Relaxed surfaces of UHf2C3 (P-3m1)

Miller indices refer to the conventional cell with roughly a = 3.3 Å, c = 8.4 Å. A slab's termination, or an adsorbate's site, needn't be the most stable one. Unless it was free, the lattice is the bulk crystal's, which may come from another functional.

A (01-12) slab (24 C, 16 Hf and 8 U atoms), relaxed in RPBE:
48
Lattice="3.3613 0 0 0 20.3978 0 0 0 22.6915" pbc="T T F"
U 0 10.141 7.638
U 0 20.339 7.638
C 1.681 1.687 7.797
C 1.681 5.109 7.798
C 1.681 8.469 7.785
C 1.681 11.886 7.797
C 1.681 15.308 7.798
C 1.681 18.668 7.785
Hf 0 3.52 7.888
Hf 0 13.719 7.888
Hf 0 6.718 7.955
Hf 0 16.917 7.955
U 1.681 1.67 10.149
C 0 3.456 10.097
C 0 10.113 10.099
U 1.681 11.868 10.149
C 0 13.655 10.097
C 0 20.312 10.099
Hf 1.681 5.133 10.195
C 0 6.777 10.169
Hf 1.681 8.405 10.183
Hf 1.681 15.332 10.195
C 0 16.976 10.169
Hf 1.681 18.604 10.183
U 0 3.315 12.543
Hf 0 6.779 12.508
C 1.681 8.407 12.523
Hf 0 10.051 12.496
U 0 13.514 12.543
Hf 0 16.978 12.508
C 1.681 18.606 12.523
Hf 0 20.25 12.496
C 1.681 1.529 12.594
C 1.681 5.071 12.593
C 1.681 11.728 12.594
C 1.681 15.27 12.593
Hf 1.681 8.466 14.736
Hf 1.681 18.665 14.736
Hf 1.681 1.465 14.804
Hf 1.681 11.664 14.804
C 0 3.298 14.895
C 0 6.715 14.907
C 0 10.075 14.894
C 0 13.497 14.895
C 0 16.914 14.907
C 0 20.273 14.894
U 1.681 5.043 15.053
U 1.681 15.242 15.053

A (01-12) slab with N added as an adsorbate (48 C, 32 Hf, 1 N and 16 U atoms, net moment 0.9 μB), relaxed in RPBE with the first 48 atoms held:
97
Lattice="6.7225 0 0 0 20.3978 0 0 0 22.6915" pbc="T T F"
U 0 10.141 6.388
U 3.361 10.141 6.388
U 0 20.339 6.388
U 3.361 20.339 6.388
C 1.681 1.687 6.547
C 5.042 1.687 6.547
C 1.681 5.109 6.548
C 5.042 5.109 6.548
C 1.681 8.469 6.535
C 5.042 8.469 6.535
C 1.681 11.886 6.547
C 5.042 11.886 6.547
C 1.681 15.308 6.548
C 5.042 15.308 6.548
C 1.681 18.668 6.535
C 5.042 18.668 6.535
Hf 0 3.52 6.638
Hf 3.361 3.52 6.638
Hf 0 13.719 6.638
Hf 3.361 13.719 6.638
Hf 0 6.718 6.705
Hf 3.361 6.718 6.705
Hf 0 16.917 6.705
Hf 3.361 16.917 6.705
C 0 3.456 8.847
C 3.361 3.456 8.847
C 0 10.113 8.849
C 3.361 10.113 8.849
C 0 13.655 8.847
C 3.361 13.655 8.847
C 0 20.312 8.849
C 3.361 20.312 8.849
U 1.681 1.67 8.899
U 5.042 1.67 8.899
Hf 1.681 5.133 8.945
Hf 5.042 5.133 8.945
C 0 6.777 8.919
C 3.361 6.777 8.919
Hf 1.681 8.405 8.933
Hf 5.042 8.405 8.933
U 1.681 11.868 8.899
U 5.042 11.868 8.899
Hf 1.681 15.332 8.945
Hf 5.042 15.332 8.945
C 0 16.976 8.919
C 3.361 16.976 8.919
Hf 1.681 18.604 8.933
Hf 5.042 18.604 8.933
Hf 0 10.045 11.239
Hf 3.361 10.044 11.235
Hf 0 20.254 11.245
Hf 3.361 20.254 11.244
C 1.681 1.534 11.341
C 5.042 1.534 11.341
U 0 3.318 11.29
U 3.361 3.318 11.29
C 1.681 5.07 11.341
C 5.042 5.07 11.341
Hf 0 6.776 11.254
Hf 3.361 6.776 11.254
C 1.68 8.402 11.27
C 5.042 8.402 11.27
C 1.683 11.72 11.346
C 5.04 11.72 11.346
U 0 13.536 11.332
U 3.361 13.518 11.289
C 1.682 15.274 11.341
C 5.041 15.274 11.341
Hf 0 16.987 11.259
Hf 3.361 16.986 11.26
C 1.68 18.613 11.272
C 5.043 18.613 11.272
Hf 1.677 8.454 13.482
Hf 5.045 8.454 13.482
Hf 1.708 11.636 13.544
Hf 5.014 11.636 13.544
Hf 1.681 18.677 13.488
Hf 5.041 18.677 13.488
Hf 1.681 1.473 13.552
Hf 5.042 1.473 13.552
C 0 3.306 13.643
C 3.361 3.303 13.643
C 0 10.064 13.647
C 3.361 10.061 13.636
C 0 13.446 13.633
C 3.361 13.501 13.624
C 0 20.289 13.643
C 3.361 20.289 13.643
C 0 6.711 13.656
C 3.361 6.714 13.656
C 0 16.94 13.653
C 3.361 16.954 13.656
U 1.681 5.043 13.804
U 5.041 5.043 13.804
U 1.676 15.27 13.823
U 5.046 15.27 13.823
N 0 14.079 14.859
